Relaxed structures from a DFT study of the reaction Si-CH3 + HCl → Si-Cl + CH4 of one molecule with one Si-CH3 bond in porous organosilicate glass (SiCOH) with two methyl groups to three Si (modelled as Si27C18O45H54)

They can include metastable forms, forms that only their symmetry keeps from distorting, and reference structures, such as a clean host or a free molecule. Many lattices were held, and may come from another functional. Learned potentials proposed many of the starting structures, and made any amorphous part.

A cell of the film with the gas or its products, at a minimum along the reaction's path (18 C, 1 Cl, 55 H, 45 O and 27 Si atoms), relaxed in r2SCAN+rVV10:
146
Lattice="12.8993 0.5674 -0.1927 0.5635 13.8189 0.6323 -0.2116 0.6282 13.1266" pbc="T T T"
H 8.085 2.686 0.069
O 11.881 9.361 0.266
Si 10.799 10.57 0.335
O 0.785 2.912 0.588
H 3.785 0.412 0.738
O 10.146 6.69 0.7
C 7.523 2.092 0.796
H 6.512 2.502 0.874
O 1.024 12.276 0.938
Si 8.091 14.143 0.941
O 6.959 10.69 1.165
O 9.561 13.485 1.186
O 1.952 6.099 1.353
O 0.74 0.605 1.841
H 8.013 2.216 1.768
O 10.934 11.324 1.758
O 7.003 13.278 1.794
Si 0.459 2.183 1.984
H 4.244 11.787 1.967
O 12.395 6.645 2.084
O 11.813 3.045 2.205
Si 10.769 6.627 2.2
Si 6.66 11.778 2.34
Si 10.582 12.837 2.254
O 11.941 13.696 2.304
H 0.929 8.823 2.435
Si 0.658 12.933 2.38
Si 1.042 6.403 2.666
C 4.9 11.676 2.837
O 10.351 5.185 2.856
H 10.534 8.964 2.922
O 1.419 2.785 3.15
C 10.131 7.998 3.241
C 1.236 8.137 3.231
H 9.039 8.056 3.188
H 4.69 10.706 3.298
Si 11.15 3.907 3.42
H 2.275 8.357 3.496
O 7.664 11.422 3.571
H 2.32 11.561 3.555
H 4.656 12.46 3.562
C 1.278 11.842 3.72
O 9.924 12.797 3.726
H 7.169 2.851 3.829
O 1.506 5.366 3.837
H 0.687 10.921 3.751
H 0.615 8.335 4.111
H 5.565 2.205 4.222
O 10.126 2.979 4.245
Si 1.096 3.882 4.317
H 10.41 7.84 4.288
O 12.381 4.381 4.388
C 6.544 2.463 4.639
Si 8.638 12.246 4.582
H 1.199 12.325 4.697
H 12.519 1.158 4.751
H 11.799 13.815 4.983
O 7.787 13.519 5.125
H 2.31 0.512 5.207
H 6.395 3.276 5.358
Si 7.326 1.009 5.451
Si 10.324 1.948 5.504
H 9.785 10.315 5.563
O 1.9 3.522 5.655
C 12.166 14.501 5.749
O 8.895 1.258 5.788
H 3.835 1.029 5.949
C 9.23 11.177 5.948
C 2.774 0.84 6.144
H 8.395 10.806 6.549
H 9.894 11.742 6.611
H 12.436 13.927 6.641
Si 1.948 2.348 6.795
O 10.72 2.816 6.815
O 6.59 0.678 6.863
H 12.198 5.51 6.933
O 0.423 1.999 7.229
H 3.274 13.837 7.497
Si 11.999 3.211 7.732
C 12.131 5.036 7.918
O 2.722 2.979 8.072
H 7.983 3.248 8.07
Si 6.532 1.278 8.371
H 11.254 5.445 8.431
O 5.141 2.089 8.543
H 11.849 12.358 8.566
H 8.904 1.887 8.708
H 0.118 4.741 8.692
C 7.939 2.399 8.761
H 9.806 9.867 8.752
H 8.297 8.975 9.084
O 11.774 2.467 9.165
Si 3.769 2.593 9.247
H 10.223 12.423 9.276
C 8.944 9.789 9.416
H 8.379 10.723 9.41
C 11.267 12.711 9.424
H 11.329 13.805 9.445
H 4.418 4.912 9.675
H 7.816 2.793 9.776
O 7.095 13.813 10.01
O 3.145 1.361 10.114
C 4.076 4.075 10.293
H 9.403 5.881 10.361
H 9.293 9.58 10.428
Si 11.985 2.654 10.757
H 3.162 4.387 10.809
O 12.201 10.389 10.853
H 4.846 3.882 11.047
O 12.823 4.042 10.979
Si 11.938 12.002 10.975
H 8.392 7.137 11.093
H 3.518 7.299 11.191
H 9.727 3.468 11.285
C 9.049 6.292 11.312
O -0.002 0.889 11.533
H 9.845 1.708 11.462
C 10.369 2.655 11.636
O 11.253 8.049 11.631
O 0.452 12.128 11.568
Si 6.843 13.461 11.555
H 8.454 5.526 11.82
O 7.494 12.009 11.847
O 5.274 13.391 11.917
Si 12.23 9.271 12.028
Si 3.934 14.298 12.095
O 1.15 5.582 12.157
O 10.888 12.213 12.227
C 3.485 7.208 12.281
Cl 6.718 9.158 12.292
O 2.721 13.232 12.262
Si 10.451 6.829 12.364
Si 0.062 4.432 12.465
O 0.829 8.188 12.479
Si 1.13 13.244 12.512
O 7.545 14.604 12.48
O 11.512 5.618 12.617
H 4.146 6.387 12.574
H 10.501 2.766 12.719
H 3.882 8.132 12.709
H 4.354 2.254 12.846
C 3.484 1.593 12.925
Si 1.776 6.917 12.864
H 2.592 2.226 12.985
Si 7.559 10.867 12.982
O 9.103 10.569 13.329

A cell of the film after the reaction, with the volatile product taken out (17 C, 1 Cl, 51 H, 45 O and 27 Si atoms), relaxed in r2SCAN+rVV10:
141
Lattice="12.8993 0.5674 -0.1927 0.5635 13.8189 0.6323 -0.2116 0.6282 13.1266" pbc="T T T"
H 8.12 2.699 0.086
O 11.878 9.359 0.286
Si 10.808 10.579 0.355
O 0.776 2.902 0.583
H 3.784 0.433 0.743
O 10.124 6.672 0.7
C 7.561 2.104 0.815
H 6.554 2.522 0.908
O 1.022 12.273 0.931
Si 8.108 14.159 0.945
O 6.954 10.711 1.143
O 9.572 13.482 1.182
O 1.933 6.089 1.367
O 0.752 0.596 1.838
H 8.063 2.215 1.781
O 10.937 11.324 1.784
O 7.014 13.297 1.793
Si 0.457 2.171 1.979
H 4.247 11.814 1.961
O 12.371 6.621 2.086
O 11.808 3.02 2.199
Si 10.745 6.597 2.201
Si 6.665 11.793 2.327
Si 10.586 12.843 2.262
O 11.949 13.696 2.309
H 0.891 8.81 2.438
Si 0.664 12.925 2.377
Si 1.014 6.391 2.674
O 10.33 5.149 2.845
C 4.906 11.695 2.828
H 10.489 8.93 2.927
O 1.411 2.782 3.145
H 9.009 8.003 3.212
C 1.195 8.127 3.238
C 10.102 7.959 3.25
H 4.693 10.723 3.283
Si 11.137 3.877 3.412
H 2.229 8.352 3.513
H 2.33 11.553 3.547
O 7.67 11.426 3.554
H 4.667 12.474 3.558
H 0.698 10.907 3.737
C 1.286 11.83 3.711
O 9.916 12.822 3.729
H 7.218 2.825 3.802
O 1.48 5.359 3.849
H 0.563 8.322 4.111
H 5.599 2.239 4.223
O 10.12 2.942 4.239
Si 1.078 3.869 4.318
H 10.397 7.803 4.294
O 12.363 4.359 4.384
C 6.591 2.469 4.624
Si 8.635 12.247 4.577
H 1.205 12.308 4.691
H 12.533 1.142 4.754
H 11.819 13.79 4.989
O 7.771 13.505 5.138
H 2.331 0.505 5.217
H 6.48 3.296 5.334
Si 7.334 1.003 5.45
Si 10.33 1.918 5.503
H 9.77 10.295 5.524
O 1.881 3.508 5.656
O 8.908 1.215 5.79
C 12.182 14.481 5.753
C 9.243 11.165 5.928
H 3.846 1.041 5.966
C 2.786 0.84 6.156
H 8.418 10.809 6.551
H 9.937 11.718 6.569
H 12.455 13.911 6.647
Si 1.94 2.339 6.8
O 10.717 2.797 6.809
O 6.582 0.705 6.86
H 12.2 5.488 6.912
O 0.418 1.974 7.23
H 3.292 13.837 7.509
Si 11.995 3.195 7.727
C 12.135 5.021 7.899
O 2.697 2.985 8.079
H 7.944 3.307 8.059
Si 6.523 1.316 8.364
H 11.264 5.439 8.414
O 5.126 2.118 8.53
H 11.847 12.378 8.584
H 8.892 1.955 8.677
C 7.921 2.452 8.743
H 0.127 4.724 8.666
O 11.765 2.462 9.165
Si 3.756 2.61 9.247
H 10.216 12.348 9.289
C 11.245 12.69 9.443
H 11.244 13.786 9.471
H 4.395 4.931 9.671
H 7.803 2.836 9.763
O 7.096 13.86 10.012
O 3.149 1.372 10.118
C 4.06 4.093 10.291
H 9.424 5.83 10.37
Si 11.984 2.652 10.755
H 3.148 4.402 10.812
O 12.198 10.391 10.872
H 4.836 3.904 11.041
O 12.814 4.046 10.973
H 8.424 7.137 11.025
Si 11.946 12.005 10.99
H 3.517 7.302 11.217
H 9.725 3.459 11.299
C 9.053 6.284 11.294
O 0.007 0.894 11.53
H 9.848 1.697 11.462
C 10.371 2.644 11.641
O 11.239 8.054 11.642
O 0.466 12.137 11.555
Si 6.855 13.496 11.555
H 8.425 5.552 11.811
O 7.521 12.048 11.838
O 5.287 13.413 11.922
Si 12.221 9.27 12.045
Si 3.942 14.313 12.101
O 1.147 5.578 12.164
Cl 6.749 9.196 12.239
C 3.478 7.209 12.306
O 10.916 12.227 12.256
O 2.732 13.243 12.27
Si 10.442 6.826 12.363
Si 0.056 4.429 12.465
O 0.819 8.181 12.492
Si 1.139 13.249 12.507
O 7.555 14.637 12.484
O 11.507 5.619 12.619
H 4.14 6.39 12.601
H 10.508 2.747 12.724
H 3.871 8.135 12.737
C 3.493 1.612 12.928
H 4.369 2.265 12.851
Si 1.767 6.912 12.879
H 2.606 2.252 12.982
Si 7.572 10.899 12.967
O 9.108 10.594 13.335

A cell of the film after the reaction, with the volatile product taken out (17 C, 1 Cl, 51 H, 45 O and 27 Si atoms), relaxed in r2SCAN+rVV10:
141
Lattice="12.8993 0.5674 -0.1927 0.5635 13.8189 0.6323 -0.2116 0.6282 13.1266" pbc="T T T"
H 8.085 2.694 0.068
O 11.883 9.353 0.276
Si 10.813 10.574 0.348
O 0.782 2.911 0.587
H 3.804 0.416 0.735
O 10.124 6.678 0.693
C 7.558 2.094 0.817
H 6.551 2.5 0.943
O 1.023 12.281 0.919
Si 8.106 14.148 0.946
O 6.958 10.701 1.135
O 9.568 13.469 1.184
O 1.923 6.092 1.362
O 0.745 0.601 1.831
H 8.093 2.213 1.765
O 10.945 11.316 1.778
O 7.011 13.285 1.792
Si 0.455 2.176 1.98
H 4.254 11.795 1.965
O 12.365 6.626 2.09
O 11.805 3.028 2.195
Si 10.738 6.603 2.197
Si 6.671 11.779 2.324
Si 10.589 12.833 2.259
O 11.948 13.694 2.301
H 0.88 8.812 2.446
Si 0.664 12.929 2.366
Si 1.009 6.393 2.673
O 10.322 5.155 2.84
C 4.914 11.673 2.83
H 10.481 8.937 2.92
O 1.405 2.779 3.153
H 9.001 8.011 3.205
C 10.094 7.966 3.244
C 1.192 8.127 3.241
H 4.704 10.698 3.28
Si 11.131 3.884 3.407
H 2.229 8.354 3.507
O 7.683 11.412 3.546
H 2.331 11.55 3.527
H 4.674 12.448 3.566
H 0.698 10.913 3.734
C 1.29 11.833 3.699
O 9.929 12.807 3.731
H 7.211 2.795 3.775
O 1.477 5.358 3.845
H 0.568 8.319 4.12
H 5.597 2.209 4.215
O 10.115 2.947 4.232
Si 1.071 3.872 4.321
H 10.389 7.811 4.287
O 12.355 4.366 4.382
C 6.592 2.447 4.606
Si 8.645 12.229 4.575
H 1.22 12.316 4.677
H 12.546 1.167 4.755
H 11.842 13.81 4.976
O 7.782 13.486 5.138
H 2.305 0.494 5.259
H 6.483 3.281 5.307
Si 7.342 0.99 5.443
Si 10.332 1.925 5.496
H 9.797 10.285 5.519
O 1.869 3.515 5.664
C 12.196 14.499 5.746
O 8.916 1.209 5.78
C 9.248 11.142 5.923
H 3.829 1.048 5.977
C 2.773 0.848 6.184
H 8.419 10.764 6.528
H 9.921 11.699 6.582
H 12.466 13.926 6.639
Si 1.933 2.356 6.818
O 10.713 2.806 6.803
O 6.591 0.7 6.854
H 12.198 5.506 6.923
O 0.414 1.999 7.262
H 3.291 13.858 7.554
Si 11.976 3.213 7.737
C 12.1 5.04 7.909
H 7.966 3.295 8.049
O 2.708 3.007 8.086
Si 6.529 1.313 8.357
H 11.205 5.451 8.389
O 5.131 2.114 8.52
H 11.844 12.391 8.579
H 8.897 1.939 8.682
C 7.929 2.445 8.738
H 0.066 4.753 8.709
O 11.729 2.482 9.172
Si 3.769 2.614 9.246
H 10.215 12.338 9.287
C 11.24 12.692 9.441
H 11.226 13.787 9.475
H 4.429 4.927 9.684
H 7.808 2.836 9.755
O 7.104 13.857 10.007
O 3.155 1.376 10.113
C 4.095 4.086 10.3
H 9.429 5.829 10.366
Si 11.976 2.655 10.76
H 3.193 4.396 10.837
O 12.197 10.389 10.862
H 4.879 3.883 11.038
O 12.814 4.044 10.978
H 8.42 7.126 11.028
Si 11.948 12.004 10.983
H 3.532 7.292 11.225
H 9.723 3.451 11.332
C 9.056 6.278 11.292
O 0.009 0.891 11.507
H 9.855 1.69 11.491
O 0.47 12.131 11.546
Si 6.859 13.492 11.549
O 11.243 8.05 11.632
C 10.375 2.639 11.667
H 8.435 5.538 11.807
O 7.525 12.043 11.83
O 5.29 13.408 11.912
Si 12.224 9.267 12.033
Si 3.946 14.31 12.092
O 1.149 5.579 12.156
Cl 6.755 9.19 12.229
C 3.484 7.203 12.314
O 10.922 12.225 12.253
O 2.734 13.241 12.256
Si 10.444 6.825 12.359
Si 0.058 4.431 12.466
O 0.824 8.182 12.477
Si 1.141 13.249 12.494
O 7.555 14.63 12.484
O 11.511 5.621 12.622
H 4.141 6.381 12.617
H 10.521 2.741 12.749
H 3.877 8.128 12.746
H 4.361 2.267 12.845
C 3.495 1.601 12.925
Si 1.768 6.912 12.874
H 2.6 2.229 12.992
Si 7.576 10.893 12.958
O 9.113 10.591 13.327

A cell of the film after the gas was taken out (18 C, 54 H, 45 O and 27 Si atoms), relaxed in r2SCAN+rVV10:
144
Lattice="12.8993 0.5674 -0.1927 0.5635 13.8189 0.6323 -0.2116 0.6282 13.1266" pbc="T T T"
H 8.242 2.714 0.062
Si 7.642 0.353 0.196
O 0.88 2.918 0.432
H 3.907 0.449 0.602
O 10.191 6.692 0.559
C 7.664 2.1 0.759
H 6.66 2.525 0.849
O 1.119 12.329 0.78
O 7.05 10.686 1.013
O 9.673 13.494 1.042
O 1.968 6.105 1.23
O 7.116 13.28 1.647
O 0.845 0.632 1.715
H 8.15 2.171 1.738
O 11.051 11.345 1.656
Si 0.55 2.207 1.838
H 4.354 11.817 1.838
O 11.899 3.064 2.042
O 12.419 6.681 1.981
Si 10.794 6.627 2.071
Si 10.688 12.863 2.126
Si 6.774 11.775 2.184
Si 0.761 12.96 2.234
O 12.046 13.726 2.174
H 0.978 8.851 2.293
Si 1.071 6.433 2.546
O 10.397 5.17 2.705
C 5.016 11.691 2.701
H 10.466 8.956 2.781
O 1.496 2.832 3.002
H 9.014 7.989 3.067
C 10.108 7.975 3.109
C 1.282 8.17 3.094
H 4.796 10.721 3.158
Si 11.216 3.901 3.262
H 2.323 8.383 3.356
O 7.782 11.427 3.419
H 2.428 11.564 3.374
H 4.787 12.472 3.434
H 0.791 10.94 3.593
C 1.391 11.854 3.556
O 10.017 12.846 3.594
H 7.291 2.873 3.706
O 1.541 5.404 3.722
H 0.664 8.379 3.973
H 5.682 2.247 4.104
O 10.207 2.948 4.078
Si 1.151 3.908 4.181
O 12.436 4.383 4.242
H 10.403 7.835 4.154
Si 8.735 12.266 4.437
C 6.668 2.486 4.516
H 1.334 12.335 4.537
H 12.63 1.172 4.601
H 11.928 13.799 4.864
O 7.862 13.523 4.989
H 2.4 0.542 5.079
H 6.536 3.292 5.246
Si 7.428 1.012 5.314
Si 10.423 1.936 5.351
H 9.899 10.343 5.413
O 1.954 3.547 5.519
O 9.005 1.226 5.641
C 12.287 14.507 5.614
H 3.919 1.071 5.823
C 9.344 11.202 5.802
C 2.86 0.876 6.015
H 8.516 10.829 6.412
H 10.013 11.774 6.455
H 12.572 13.956 6.516
O 10.802 2.831 6.649
O 6.694 0.697 6.73
Si 2.022 2.379 6.664
H 12.292 5.525 6.76
O 0.502 2.017 7.106
H 3.363 13.874 7.37
Si 12.067 3.235 7.581
C 12.199 5.063 7.747
O 2.795 3.022 7.936
H 8.023 3.342 7.872
Si 6.626 1.336 8.222
H 11.312 5.481 8.234
O 5.213 2.117 8.37
H 8.982 2.017 8.531
H 0.173 4.771 8.539
H 11.923 12.419 8.455
C 8.004 2.504 8.578
O 11.82 2.509 9.019
Si 3.859 2.635 9.097
H 10.301 12.389 9.179
C 11.331 12.73 9.322
H 11.331 13.826 9.352
H 4.546 4.948 9.503
H 7.875 2.912 9.587
O 7.227 13.903 9.894
O 3.24 1.416 9.983
C 4.197 4.12 10.129
H 9.55 5.839 10.229
Si 12.064 2.677 10.608
H 3.294 4.449 10.653
O 12.284 10.419 10.731
H 4.972 3.917 10.877
H 8.489 7.083 10.907
Si 12.044 12.037 10.861
O -0.018 3.512 11.022
H 3.643 7.369 11.143
H 7.431 9.145 11.121
H 9.801 3.442 11.183
C 9.166 6.263 11.162
O 0.114 0.923 11.349
H 9.958 1.685 11.353
O 0.573 12.156 11.415
Si 6.972 13.545 11.438
C 10.467 2.642 11.519
O 11.315 8.085 11.507
O 7.079 0.89 11.732
H 8.58 5.493 11.673
O 7.642 12.113 11.744
O 5.393 13.457 11.772
Si 12.308 9.299 11.902
H 5.869 9.524 11.856
O 1.251 5.593 12.012
Si 4.046 14.349 11.959
C 6.932 9.374 12.067
O 11.028 12.259 12.134
O 2.838 13.273 12.123
Si 10.538 6.847 12.233
C 3.572 7.23 12.226
Si 0.153 4.452 12.323
O 0.906 8.197 12.33
Si 1.242 13.284 12.354
O 11.619 5.661 12.506
H 4.217 6.392 12.505
H 10.617 2.751 12.6
H 4.464 2.3 12.712
Si 1.842 6.93 12.745
H 3.958 8.131 12.712
H 7.037 8.511 12.731
C 3.596 1.637 12.794
Si 7.66 10.883 12.809
H 2.702 2.266 12.865
O 9.215 10.616 13.203
O 11.772 10.013 13.276
Si 10.694 11.231 13.352
